Relaxed surfaces of FeCuZn (P4/nmm)

Miller indices refer to the conventional cell with roughly a = 2.9 Å, c = 8.6 Å. A slab's termination, or an adsorbate's site, needn't be the most stable one. Unless it was free, the lattice is the bulk crystal's, which may come from another functional.

A (001) slab (4 Cu, 4 Fe and 4 Zn atoms, net moment 0.1 μB), relaxed in r2SCAN with the first 5 atoms held:
12
Lattice="2.9818 0 0 0 2.9818 0 0 0 29.3579" pbc="T T F"
Fe 2.236 2.236 11.303
Fe 0.745 0.745 12.491
Zn 2.236 2.236 13.996
Cu 0.745 0.745 15.362
Cu 2.236 2.236 16.724
Cu 0.745 0.745 7.176
Cu 2.236 2.236 8.415
Zn 0.745 0.745 9.813
Zn 0.745 0.745 18.095
Fe 2.236 2.236 19.593
Fe 0.745 0.745 20.814
Zn 2.236 2.236 22.253

A (102) slab (20 Cu, 20 Fe and 20 Zn atoms), relaxed in r2SCAN:
60
Lattice="2.9818 0 0 0 20.4281 0 0 0 25.7269" pbc="T T F"
Zn 2.236 3.419 7.34
Fe 0.745 5.48 7.282
Zn 2.236 13.633 7.34
Fe 0.745 15.694 7.282
Cu 0.745 1.521 7.917
Cu 0.745 11.735 7.917
Cu 2.236 9.846 8.405
Cu 2.236 20.06 8.405
Zn 0.745 7.879 8.473
Zn 0.745 18.093 8.473
Fe 2.236 5.898 9.051
Fe 2.236 16.112 9.051
Fe 0.745 4.015 9.407
Fe 0.745 14.229 9.407
Zn 2.236 1.934 9.848
Zn 2.236 12.148 9.848
Cu 0.745 10.174 10.34
Cu 0.745 20.388 10.34
Cu 2.236 8.181 10.565
Cu 2.236 18.396 10.565
Zn 0.745 6.236 11.126
Zn 0.745 16.45 11.126
Fe 2.236 4.152 11.332
Fe 2.236 14.366 11.332
Fe 0.745 2.331 11.899
Fe 0.745 12.545 11.899
Zn 2.236 0.244 12.319
Zn 2.236 10.458 12.319
Cu 0.745 8.464 12.581
Cu 0.745 18.678 12.581
Cu 2.236 6.509 13.146
Cu 2.236 16.723 13.146
Zn 0.745 4.516 13.408
Zn 0.745 14.73 13.408
Fe 2.236 2.428 13.828
Fe 2.236 12.642 13.828
Fe 0.745 0.607 14.395
Fe 0.745 10.821 14.395
Zn 2.236 8.738 14.601
Zn 2.236 18.952 14.601
Cu 0.745 6.792 15.162
Cu 0.745 17.006 15.162
Cu 2.236 4.799 15.387
Cu 2.236 15.013 15.387
Zn 0.745 2.826 15.878
Zn 0.745 13.04 15.878
Fe 2.236 0.745 16.32
Fe 2.236 10.959 16.32
Fe 0.745 9.075 16.676
Fe 0.745 19.289 16.676
Cu 0.745 5.127 17.322
Zn 2.236 7.095 17.254
Cu 0.745 15.341 17.322
Zn 2.236 17.309 17.254
Cu 2.236 3.238 17.81
Cu 2.236 13.452 17.81
Zn 0.745 1.341 18.387
Fe 2.236 9.493 18.445
Zn 0.745 11.555 18.387
Fe 2.236 19.707 18.445

A (103) slab (24 Cu, 24 Fe and 24 Zn atoms), relaxed in r2SCAN:
72
Lattice="2.9818 0 0 0 24.3952 0 0 0 24.4181" pbc="T T F"
Zn 2.236 6.85 7.035
Zn 2.236 19.048 7.035
Fe 0.745 9.023 7.141
Fe 2.236 10.92 7.113
Fe 0.745 21.221 7.141
Fe 2.236 23.118 7.113
Zn 0.745 0.822 7.175
Cu 0.745 4.824 7.195
Zn 0.745 13.02 7.175
Cu 0.745 17.021 7.195
Cu 2.236 2.815 7.31
Cu 2.236 15.013 7.31
Fe 2.236 8.741 9.008
Fe 2.236 20.939 9.008
Fe 0.745 6.828 9.14
Fe 0.745 19.026 9.14
Cu 2.236 0.638 9.249
Zn 2.236 4.688 9.172
Zn 0.745 10.829 9.217
Cu 2.236 12.836 9.249
Zn 2.236 16.886 9.172
Zn 0.745 23.027 9.217
Cu 0.745 2.652 9.267
Cu 0.745 14.849 9.267
Fe 2.236 6.568 11.039
Fe 2.236 18.765 11.039
Zn 0.745 8.677 11.129
Zn 0.745 20.875 11.129
Cu 2.236 10.694 11.213
Cu 2.236 22.891 11.213
Cu 0.745 0.512 11.267
Zn 2.236 2.532 11.266
Fe 0.745 4.662 11.265
Cu 0.745 12.71 11.267
Zn 2.236 14.73 11.266
Fe 0.745 16.86 11.265
Fe 2.236 4.426 13.153
Zn 0.745 6.556 13.152
Cu 2.236 8.576 13.151
Cu 0.745 10.592 13.205
Fe 2.236 16.623 13.153
Zn 0.745 18.753 13.152
Cu 2.236 20.774 13.151
Cu 0.745 22.79 13.205
Zn 2.236 0.41 13.289
Zn 2.236 12.608 13.289
Fe 0.745 2.52 13.379
Fe 0.745 14.718 13.379
Zn 0.745 4.4 15.246
Cu 2.236 6.436 15.151
Cu 0.745 8.449 15.169
Zn 2.236 10.456 15.201
Zn 0.745 16.598 15.246
Cu 2.236 18.634 15.151
Cu 0.745 20.647 15.169
Zn 2.236 22.654 15.201
Fe 2.236 2.26 15.278
Fe 2.236 14.457 15.278
Fe 0.745 0.347 15.41
Fe 0.745 12.545 15.41
Cu 0.745 6.273 17.109
Cu 0.745 18.47 17.109
Cu 2.236 4.264 17.223
Zn 2.236 8.266 17.243
Cu 2.236 16.462 17.223
Zn 2.236 20.463 17.243
Fe 2.236 0.065 17.277
Fe 0.745 10.365 17.305
Fe 2.236 12.263 17.277
Fe 0.745 22.563 17.305
Zn 0.745 2.238 17.383
Zn 0.745 14.435 17.383
